Relaxed structures from a DFT study of CH3CCHCH adsorbed on Si-terminated PtSi(011) (axes b < a < c)

They can include metastable forms and reference structures, such as a clean host or a free molecule. Learned potentials proposed many of the starting structures, and made any amorphous part.

A slab (C4H5Pt48Si48), relaxed in rev-vdW-DF2 with the first 48 atoms held:
105
Lattice="13.2958 0 0 -5.9615 11.8844 0 0 0 25" pbc="T T F"
Si 6.135 1.099 6
Si 12.101 1.52 6
Si 1.321 4.07 6
Si 7.286 4.491 6
Si -3.494 7.041 6
Si 2.472 7.462 6
Si 4.988 10.012 6
Si -2.342 10.433 6
Pt 3.877 0.831 6.859
Pt 8.06 2.352 6.859
Pt -0.938 3.802 6.859
Pt 3.245 5.323 6.859
Pt 7.544 6.773 6.859
Pt -1.569 8.294 6.859
Pt 2.729 9.744 6.859
Pt 6.912 11.265 6.859
Pt 10.164 0.376 7.21
Pt 1.167 1.826 7.21
Pt 5.35 3.347 7.21
Pt 9.648 4.797 7.21
Pt 0.535 6.318 7.21
Pt 4.834 7.768 7.21
Pt -4.279 9.289 7.21
Pt 0.019 10.739 7.21
Si 7.906 0.108 8.069
Si 10.422 2.658 8.069
Si 3.091 3.079 8.069
Si 5.607 5.629 8.069
Si -1.723 6.051 8.069
Si 0.793 8.601 8.069
Si 6.758 9.022 8.069
Si -4.021 11.572 8.069
Si 4.608 0.151 9.099
Si 7.124 2.701 9.099
Si -0.206 3.122 9.099
Si 2.31 5.672 9.099
Si 8.275 6.093 9.099
Si -2.505 8.643 9.099
Si 3.461 9.065 9.099
Si 5.977 11.615 9.099
Pt 0.567 0.984 9.958
Pt 4.866 2.433 9.958
Pt 9.049 3.955 9.958
Pt 0.051 5.405 9.958
Pt 4.234 6.926 9.958
Pt 8.533 8.376 9.958
Pt -0.58 9.897 9.958
Pt 3.719 11.347 9.958
Pt -2.69 6.435 10.235
Pt 6.957 0.475 10.273
Pt 11.168 1.947 10.251
Pt 2.142 3.441 10.258
Pt 6.357 4.937 10.26
Pt 1.542 7.905 10.286
Pt 5.805 9.389 10.266
Pt -3.269 10.88 10.265
Si -1.952 4.271 11.016
Si 2.851 1.297 11.113
Si 8.941 1.634 11.139
Si 4.127 4.61 11.128
Si 6.505 7.242 11.118
Si -0.693 7.588 11.129
Si 1.697 10.214 11.13
Si 7.798 10.547 11.122
Si -0.439 1.188 12.265
Si 5.545 1.653 12.296
Si 8.022 4.193 12.3
Si 0.73 4.617 12.288
Si 3.204 7.169 12.301
Si 9.203 7.587 12.272
Si -1.567 10.144 12.294
Si 4.365 10.559 12.303
Pt 10.041 5.376 12.918
Pt 1.537 2.419 13.024
Pt 5.203 8.372 13.039
Pt -3.9 9.886 13.044
Pt 10.515 0.973 13.092
Pt -1.224 3.374 13.058
Pt 5.714 3.954 13.066
Pt 0.867 6.882 13.122
Pt 0.407 11.367 13.056
Pt 3.577 0.422 13.193
Pt 3.018 4.875 13.214
Pt 7.244 6.372 13.195
Pt -1.787 7.855 13.223
Pt 2.407 9.326 13.214
Pt 6.683 10.809 13.203
Pt 7.869 1.939 13.256
Si 9.864 3.203 14.146
Si -1.112 5.647 14.131
Si 1.297 0.164 14.157
Si 3.793 2.706 14.163
Si 4.959 6.129 14.165
Si 7.483 8.659 14.162
Si 0.132 9.095 14.169
Si 2.666 11.632 14.175
C 10.099 3.584 15.924
C -1.207 5.236 15.928
C -2.212 4.413 16.482
H 9.45 3.074 16.643
H 0.098 6.86 16.555
H 0.761 5.247 16.807
C -0.176 5.833 16.845
H -2.203 4.41 17.583
H -0.522 5.841 17.89

A slab (C4H5Pt48Si48), relaxed in rev-vdW-DF2 with the first 48 atoms held:
105
Lattice="13.2958 0 0 -5.9615 11.8844 0 0 0 25" pbc="T T F"
Si 6.135 1.099 6
Si 12.101 1.52 6
Si 1.321 4.07 6
Si 7.286 4.491 6
Si -3.494 7.041 6
Si 2.472 7.462 6
Si 4.988 10.012 6
Si -2.342 10.433 6
Pt 3.877 0.831 6.859
Pt 8.06 2.352 6.859
Pt -0.938 3.802 6.859
Pt 3.245 5.323 6.859
Pt 7.544 6.773 6.859
Pt -1.569 8.294 6.859
Pt 2.729 9.744 6.859
Pt 6.912 11.265 6.859
Pt 10.164 0.376 7.21
Pt 1.167 1.826 7.21
Pt 5.35 3.347 7.21
Pt 9.648 4.797 7.21
Pt 0.535 6.318 7.21
Pt 4.834 7.768 7.21
Pt -4.279 9.289 7.21
Pt 0.019 10.739 7.21
Si 7.906 0.108 8.069
Si 10.422 2.658 8.069
Si 3.091 3.079 8.069
Si 5.607 5.629 8.069
Si -1.723 6.051 8.069
Si 0.793 8.601 8.069
Si 6.758 9.022 8.069
Si -4.021 11.572 8.069
Si 4.608 0.151 9.099
Si 7.124 2.701 9.099
Si -0.206 3.122 9.099
Si 2.31 5.672 9.099
Si 8.275 6.093 9.099
Si -2.505 8.643 9.099
Si 3.461 9.065 9.099
Si 5.977 11.615 9.099
Pt 0.567 0.984 9.958
Pt 4.866 2.433 9.958
Pt 9.049 3.955 9.958
Pt 0.051 5.405 9.958
Pt 4.234 6.926 9.958
Pt 8.533 8.376 9.958
Pt -0.58 9.897 9.958
Pt 3.719 11.347 9.958
Pt 6.953 0.474 10.263
Pt 11.171 1.95 10.263
Pt 2.144 3.444 10.259
Pt 6.36 4.937 10.259
Pt -2.702 6.405 10.341
Pt 1.545 7.906 10.273
Pt 5.807 9.394 10.269
Pt -3.268 10.885 10.268
Si -1.938 4.261 11.032
Si 2.85 1.302 11.119
Si 8.943 1.631 11.117
Si 4.132 4.612 11.127
Si 6.503 7.246 11.108
Si -0.69 7.599 11.121
Si 1.704 10.218 11.119
Si 7.798 10.55 11.127
Si -0.415 1.197 12.268
Si 5.545 1.67 12.288
Si 8.046 4.216 12.274
Si 0.738 4.607 12.281
Si 3.232 7.169 12.292
Si 9.209 7.615 12.275
Si -1.556 10.178 12.287
Si 4.383 10.559 12.296
Pt 1.562 2.426 13.042
Pt 5.215 8.38 13.041
Pt -3.892 9.906 13.042
Pt 0.422 11.388 13.043
Pt 10.541 0.95 13.111
Pt -1.228 3.368 13.071
Pt 5.734 3.968 13.063
Pt 10.009 5.473 13.141
Pt 0.885 6.907 13.079
Pt 3.592 0.44 13.202
Pt 7.873 1.935 13.224
Pt 3.029 4.882 13.214
Pt 7.246 6.396 13.182
Pt -1.772 7.919 13.211
Pt 2.418 9.325 13.195
Pt 6.7 10.821 13.219
Si 9.849 3.115 14.094
Si -1.021 5.702 14.05
Si 1.31 0.181 14.169
Si 3.822 2.725 14.174
Si 4.97 6.134 14.17
Si 7.491 8.673 14.178
Si 0.156 9.125 14.189
Si 2.659 11.605 14.17
C 9.723 4.642 15.188
H 8.716 4.874 15.557
C -1.219 5.267 15.851
C 10.813 4.864 16.147
H 0.736 4.694 16.536
C -0.098 5.349 16.841
H 0.315 6.37 16.891
H 10.565 4.623 17.192
H -0.421 5.05 17.849

A slab (C4H5Pt48Si48), relaxed in rev-vdW-DF2 with the first 48 atoms held:
105
Lattice="13.2958 0 0 -5.9615 11.8844 0 0 0 25" pbc="T T F"
Si 6.135 1.099 6
Si 12.101 1.52 6
Si 1.321 4.07 6
Si 7.286 4.491 6
Si -3.494 7.041 6
Si 2.472 7.462 6
Si 4.988 10.012 6
Si -2.342 10.433 6
Pt 3.877 0.831 6.859
Pt 8.06 2.352 6.859
Pt -0.938 3.802 6.859
Pt 3.245 5.323 6.859
Pt 7.544 6.773 6.859
Pt -1.569 8.294 6.859
Pt 2.729 9.744 6.859
Pt 6.912 11.265 6.859
Pt 10.164 0.376 7.21
Pt 1.167 1.826 7.21
Pt 5.35 3.347 7.21
Pt 9.648 4.797 7.21
Pt 0.535 6.318 7.21
Pt 4.834 7.768 7.21
Pt -4.279 9.289 7.21
Pt 0.019 10.739 7.21
Si 7.906 0.108 8.069
Si 10.422 2.658 8.069
Si 3.091 3.079 8.069
Si 5.607 5.629 8.069
Si -1.723 6.051 8.069
Si 0.793 8.601 8.069
Si 6.758 9.022 8.069
Si -4.021 11.572 8.069
Si 4.608 0.151 9.099
Si 7.124 2.701 9.099
Si -0.206 3.122 9.099
Si 2.31 5.672 9.099
Si 8.275 6.093 9.099
Si -2.505 8.643 9.099
Si 3.461 9.065 9.099
Si 5.977 11.615 9.099
Pt 0.567 0.984 9.958
Pt 4.866 2.433 9.958
Pt 9.049 3.955 9.958
Pt 0.051 5.405 9.958
Pt 4.234 6.926 9.958
Pt 8.533 8.376 9.958
Pt -0.58 9.897 9.958
Pt 3.719 11.347 9.958
Pt 6.955 0.478 10.248
Pt 11.171 1.965 10.277
Pt 2.137 3.445 10.265
Pt 6.36 4.939 10.268
Pt -2.68 6.413 10.261
Pt 1.539 7.905 10.258
Pt 5.806 9.386 10.261
Pt -3.268 10.878 10.26
Si 2.839 1.3 11.118
Si 8.935 1.649 11.126
Si -1.973 4.271 11.126
Si 4.127 4.611 11.119
Si 6.514 7.243 11.116
Si -0.698 7.576 11.108
Si 1.734 10.206 11.099
Si 7.798 10.551 11.124
Si -0.454 1.219 12.292
Si 5.528 1.658 12.272
Si 8.05 4.206 12.29
Si 0.69 4.603 12.29
Si 3.224 7.158 12.289
Si 9.198 7.6 12.29
Si -1.588 10.151 12.301
Si 4.39 10.552 12.275
Pt 0.415 11.356 12.947
Pt 1.534 2.428 13.039
Pt 10.027 5.425 13.037
Pt 5.218 8.356 13.026
Pt 10.504 0.948 13.103
Pt 5.716 3.957 13.054
Pt 0.883 6.898 13.077
Pt -3.902 9.898 13.062
Pt 3.571 0.438 13.201
Pt 7.838 1.941 13.226
Pt -1.266 3.372 13.205
Pt 3.005 4.878 13.193
Pt 7.241 6.37 13.198
Pt -1.771 7.86 13.217
Pt 2.472 9.301 13.228
Pt 6.688 10.814 13.207
Si 0.202 9.105 14.077
Si 2.603 11.667 14.119
Si 1.289 0.179 14.163
Si 3.807 2.73 14.161
Si 9.769 3.182 14.181
Si -1.012 5.67 14.165
Si 4.956 6.11 14.167
Si 7.477 8.658 14.172
C 2.699 10.208 15.298
H 3.696 10.004 15.706
C 0.333 9.553 15.884
C 1.574 9.991 16.218
H -1.654 10.121 16.479
C -0.825 9.481 16.83
H -1.231 8.458 16.891
H 1.77 10.263 17.268
H -0.545 9.808 17.842

A slab (C4H5Pt48Si48), relaxed in rev-vdW-DF2 with the first 48 atoms held:
105
Lattice="13.2958 0 0 -5.9615 11.8844 0 0 0 25" pbc="T T F"
Si 6.135 1.099 6
Si 12.101 1.52 6
Si 1.321 4.07 6
Si 7.286 4.491 6
Si -3.494 7.041 6
Si 2.472 7.462 6
Si 4.988 10.012 6
Si -2.342 10.433 6
Pt 3.877 0.831 6.859
Pt 8.06 2.352 6.859
Pt -0.938 3.802 6.859
Pt 3.245 5.323 6.859
Pt 7.544 6.773 6.859
Pt -1.569 8.294 6.859
Pt 2.729 9.744 6.859
Pt 6.912 11.265 6.859
Pt 10.164 0.376 7.21
Pt 1.167 1.826 7.21
Pt 5.35 3.347 7.21
Pt 9.648 4.797 7.21
Pt 0.535 6.318 7.21
Pt 4.834 7.768 7.21
Pt -4.279 9.289 7.21
Pt 0.019 10.739 7.21
Si 7.906 0.108 8.069
Si 10.422 2.658 8.069
Si 3.091 3.079 8.069
Si 5.607 5.629 8.069
Si -1.723 6.051 8.069
Si 0.793 8.601 8.069
Si 6.758 9.022 8.069
Si -4.021 11.572 8.069
Si 4.608 0.151 9.099
Si 7.124 2.701 9.099
Si -0.206 3.122 9.099
Si 2.31 5.672 9.099
Si 8.275 6.093 9.099
Si -2.505 8.643 9.099
Si 3.461 9.065 9.099
Si 5.977 11.615 9.099
Pt 0.567 0.984 9.958
Pt 4.866 2.433 9.958
Pt 9.049 3.955 9.958
Pt 0.051 5.405 9.958
Pt 4.234 6.926 9.958
Pt 8.533 8.376 9.958
Pt -0.58 9.897 9.958
Pt 3.719 11.347 9.958
Pt 11.174 1.975 10.243
Pt 6.947 0.464 10.258
Pt 2.136 3.441 10.267
Pt 6.361 4.941 10.255
Pt -2.679 6.409 10.28
Pt 1.546 7.907 10.26
Pt 5.801 9.385 10.258
Pt -3.265 10.882 10.265
Si 2.849 1.299 11.119
Si 8.912 1.671 11.114
Si -1.96 4.268 11.125
Si 4.126 4.614 11.11
Si 6.509 7.245 11.116
Si -0.685 7.578 11.127
Si 1.698 10.202 11.107
Si 7.799 10.548 11.116
Si -0.42 1.226 12.269
Si 5.545 1.628 12.296
Si 8.045 4.192 12.284
Si 0.725 4.623 12.289
Si 3.244 7.17 12.286
Si 9.207 7.566 12.293
Si -1.575 10.109 12.291
Si 4.4 10.558 12.298
Pt 10.54 1.005 12.938
Pt 5.703 3.95 13.002
Pt 0.929 6.935 13.037
Pt -3.9 9.885 13.037
Pt 1.552 2.424 13.052
Pt 10.01 5.354 13.112
Pt 5.212 8.377 13.057
Pt 0.392 11.312 13.084
Pt 3.594 0.415 13.192
Pt -1.203 3.416 13.22
Pt 3.023 4.869 13.195
Pt 7.242 6.371 13.197
Pt -1.801 7.808 13.207
Pt 2.434 9.363 13.212
Pt 6.702 10.815 13.198
Pt 7.798 1.931 13.27
Si 9.847 3.09 14.138
Si 2.674 11.675 14.076
Si 1.312 0.169 14.154
Si 3.819 2.712 14.162
Si -0.96 5.697 14.184
Si 4.957 6.11 14.161
Si 7.493 8.659 14.159
Si 0.139 9.064 14.165
C 8.555 2.557 15.403
H 7.626 4.53 15.546
C 9.04 0.109 15.854
C 7.729 3.602 16.123
C 8.922 1.401 16.241
H 6.717 3.221 16.34
H 3.443 11.234 16.551
H 8.206 3.853 17.088
H 9.144 1.663 17.287

A slab (C4H5Pt48Si48), relaxed in rev-vdW-DF2 with the first 48 atoms held:
105
Lattice="13.2958 0 0 -5.9615 11.8844 0 0 0 25" pbc="T T F"
Si 6.135 1.099 6
Si 12.101 1.52 6
Si 1.321 4.07 6
Si 7.286 4.491 6
Si -3.494 7.041 6
Si 2.472 7.462 6
Si 4.988 10.012 6
Si -2.342 10.433 6
Pt 3.877 0.831 6.859
Pt 8.06 2.352 6.859
Pt -0.938 3.802 6.859
Pt 3.245 5.323 6.859
Pt 7.544 6.773 6.859
Pt -1.569 8.294 6.859
Pt 2.729 9.744 6.859
Pt 6.912 11.265 6.859
Pt 10.164 0.376 7.21
Pt 1.167 1.826 7.21
Pt 5.35 3.347 7.21
Pt 9.648 4.797 7.21
Pt 0.535 6.318 7.21
Pt 4.834 7.768 7.21
Pt -4.279 9.289 7.21
Pt 0.019 10.739 7.21
Si 7.906 0.108 8.069
Si 10.422 2.658 8.069
Si 3.091 3.079 8.069
Si 5.607 5.629 8.069
Si -1.723 6.051 8.069
Si 0.793 8.601 8.069
Si 6.758 9.022 8.069
Si -4.021 11.572 8.069
Si 4.608 0.151 9.099
Si 7.124 2.701 9.099
Si -0.206 3.122 9.099
Si 2.31 5.672 9.099
Si 8.275 6.093 9.099
Si -2.505 8.643 9.099
Si 3.461 9.065 9.099
Si 5.977 11.615 9.099
Pt 0.567 0.984 9.958
Pt 4.866 2.433 9.958
Pt 9.049 3.955 9.958
Pt 0.051 5.405 9.958
Pt 4.234 6.926 9.958
Pt 8.533 8.376 9.958
Pt -0.58 9.897 9.958
Pt 3.719 11.347 9.958
Pt 2.126 3.464 10.231
Pt 6.956 0.469 10.258
Pt 11.171 1.966 10.261
Pt 6.356 4.932 10.289
Pt -2.677 6.418 10.266
Pt 1.545 7.909 10.264
Pt 5.809 9.388 10.272
Pt -3.273 10.861 10.255
Si 2.866 1.299 11.015
Si 8.941 1.638 11.127
Si -1.977 4.272 11.119
Si 4.121 4.617 11.127
Si 6.512 7.243 11.129
Si -0.684 7.577 11.122
Si 1.704 10.211 11.113
Si 7.795 10.547 11.137
Si -0.465 1.22 12.3
Si 5.543 1.643 12.288
Si 8.018 4.197 12.301
Si 0.717 4.617 12.27
Si 3.245 7.176 12.293
Si 9.18 7.59 12.303
Si -1.587 10.102 12.266
Si 4.397 10.565 12.296
Pt 1.556 2.405 12.899
Pt 10.015 5.402 13.038
Pt 0.913 6.915 13.043
Pt 0.389 11.332 13.025
Pt 3.587 0.404 13.064
Pt 10.527 0.982 13.069
Pt 5.679 3.907 13.129
Pt 5.221 8.393 13.056
Pt -3.928 9.887 13.096
Pt 7.832 1.903 13.212
Pt -1.24 3.4 13.195
Pt 3.025 4.883 13.218
Pt 7.223 6.354 13.214
Pt -1.799 7.838 13.204
Pt 2.428 9.336 13.194
Pt 6.72 10.848 13.25
Si 1.383 0.24 14.139
Si 3.701 2.675 14.132
Si 9.773 3.159 14.166
Si -1 5.686 14.163
Si 4.949 6.12 14.162
Si 7.484 8.659 14.177
Si 0.149 9.077 14.157
Si 2.645 11.619 14.163
C 1.524 0.608 15.946
C 3.467 2.314 15.91
C 2.491 1.483 16.484
H 4.103 2.856 16.618
H 7.752 10.748 16.618
H 12.866 0.392 16.836
C -5.391 11.809 16.884
H 2.469 1.522 17.584
H -5.043 11.862 17.927
